Relaxed structures from a DFT study of HfI4 (C2/c)

They can include metastable forms and reference structures, such as a clean host or a free molecule. Learned potentials proposed many of the starting structures, and made any amorphous part.

A crystal (HfI4), relaxed in rev-vdW-DF2:
{"group": "C2/c", "cell": {"a": 11.902, "b": 11.913, "c": 12.936, "beta": 116.49}, "sites": [["Hf", "8f", 0.0772, 0.1387, 0.1248], ["I", "8f", 0.0528, 0.3645, 0.1146], ["I", "8f", 0.0633, 0.1151, 0.6204], ["I", "8f", 0.1731, 0.1167, 0.3703], ["I", "8f", 0.1908, 0.3761, 0.864]]}

A crystal (HfI4), relaxed in rev-vdW-DF2:
{"group": "P2/c", "cell": {"a": 7.241, "b": 8.46, "c": 7.056, "beta": 108.21}, "sites": [["Hf", "2f", 0.5, 0.3441, 0.75], ["I", "4g", 0.2455, 0.1356, 0.5176], ["I", "4g", 0.2664, 0.3877, 0.0074]]}
